Relaxed structures: F-43m AlAs(110) on Fm-3m BaO(100)

2 cells of AlAs(110) on 3 of BaO(100), with [1-10] along [011]; the film is strained by +3.2% and −2.7% in the plane and −0.7% along its normal. The learned potential PET-MAD placed the film on the substrate, for up to three pairs of terminations. DFT then relaxed up to 6 Å on each side of the interface, with the rest of the substrate held and the rest of the film rigid, and the same atoms of each slab alone.

The interface (18 Al, 18 As, 21 Ba and 21 O atoms), relaxed in r2SCAN+rVV10:
78
Lattice="3.9007 0 0 0 11.702 0 0 0 50.4" pbc="T T F"
Ba 3.9 3.9 7.331
Ba 3.9 7.8 7.331
Ba 3.9 11.701 7.331
O 1.946 1.942 7.47
O 1.946 5.843 7.47
O 1.946 9.743 7.47
O 3.893 0.004 10.003
O 3.893 3.905 10.003
O 3.893 7.806 10.003
Ba 1.953 1.954 10.061
Ba 1.953 5.855 10.061
Ba 1.953 9.755 10.061
Ba 0 0 12.841
O 1.95 1.95 12.841
Ba 0 3.901 12.841
O 1.95 5.851 12.841
Ba 0 7.801 12.841
O 1.95 9.752 12.841
O 0 0 15.599
Ba 1.95 1.95 15.599
O 0 3.901 15.599
Ba 1.95 5.851 15.599
O 0 7.801 15.599
Ba 1.95 9.752 15.599
Ba 0 0 18.358
O 1.95 1.95 18.358
Ba 0 3.901 18.358
O 1.95 5.851 18.358
Ba 0 7.801 18.358
O 1.95 9.752 18.358
O 3.894 0.098 21.149
Ba 1.946 1.912 21.094
Ba 1.955 5.886 21.059
O 3.9 7.779 21.143
Ba 1.95 9.803 21.148
O 3.894 3.798 21.176
O 1.945 5.739 23.623
O 1.934 9.657 23.657
Ba 0.002 4.1 23.896
Ba 0.008 7.794 23.868
Ba 3.874 11.425 24.37
O 1.919 1.476 24.995
Al 1.916 2.12 26.633
As 3.863 9.179 26.942
As 3.865 3.511 26.979
Al 1.913 7.992 27.645
As 1.913 0.475 28.725
Al 3.863 10.715 28.93
Al 3.862 4.683 29.028
As 1.912 6.159 29.135
Al 1.911 1.779 30.872
As 3.861 9.225 30.933
As 3.861 3.261 31.008
Al 1.911 7.739 31.027
As 1.911 0.389 32.952
Al 3.86 4.762 32.952
As 1.911 6.24 32.952
Al 3.86 10.613 32.952
Al 1.91 1.836 34.942
As 3.861 3.314 34.942
Al 1.91 7.687 34.942
As 3.861 9.165 34.942
As 1.911 0.389 36.932
Al 3.86 4.762 36.932
As 1.911 6.24 36.932
Al 3.86 10.613 36.932
Al 1.913 1.852 38.899
As 3.863 3.341 38.937
Al 1.913 7.703 38.899
As 3.863 9.192 38.937
As 1.917 0.382 40.886
As 1.917 6.233 40.886
Al 3.868 4.751 40.998
Al 3.868 10.602 40.998
Al 1.913 2.279 42.392
Al 1.913 8.13 42.392
As 3.865 3.474 43.092
As 3.865 9.325 43.092

The strained slab of F-43m AlAs(110) alone (18 Al and 18 As atoms), relaxed in r2SCAN+rVV10:
36
Lattice="3.9007 0 0 0 11.702 0 0 0 30.24" pbc="T T F"
As 3.851 3.459 6.955
As 3.851 9.31 6.955
Al 1.901 2.254 7.655
Al 1.901 8.105 7.655
Al 3.852 4.731 9.061
Al 3.851 10.583 9.061
As 1.901 0.363 9.165
As 1.901 6.214 9.165
As 3.851 3.326 11.12
As 3.851 9.178 11.12
Al 1.901 1.834 11.16
Al 1.901 7.685 11.16
As 1.9 0.376 13.13
Al 3.849 4.749 13.13
As 1.9 6.227 13.13
Al 3.849 10.6 13.13
Al 1.899 1.824 15.12
As 3.851 3.302 15.121
Al 1.899 7.675 15.12
As 3.851 9.153 15.121
As 1.9 0.376 17.111
Al 3.849 4.749 17.11
As 1.9 6.227 17.111
Al 3.849 10.6 17.11
Al 1.902 1.84 19.078
As 3.853 3.329 19.116
Al 1.902 7.691 19.078
As 3.853 9.18 19.116
As 1.906 0.369 21.065
As 1.906 6.22 21.065
Al 3.857 4.739 21.176
Al 3.857 10.59 21.176
Al 1.903 2.267 22.57
Al 1.903 8.118 22.57
As 3.855 3.462 23.27
As 3.855 9.313 23.27
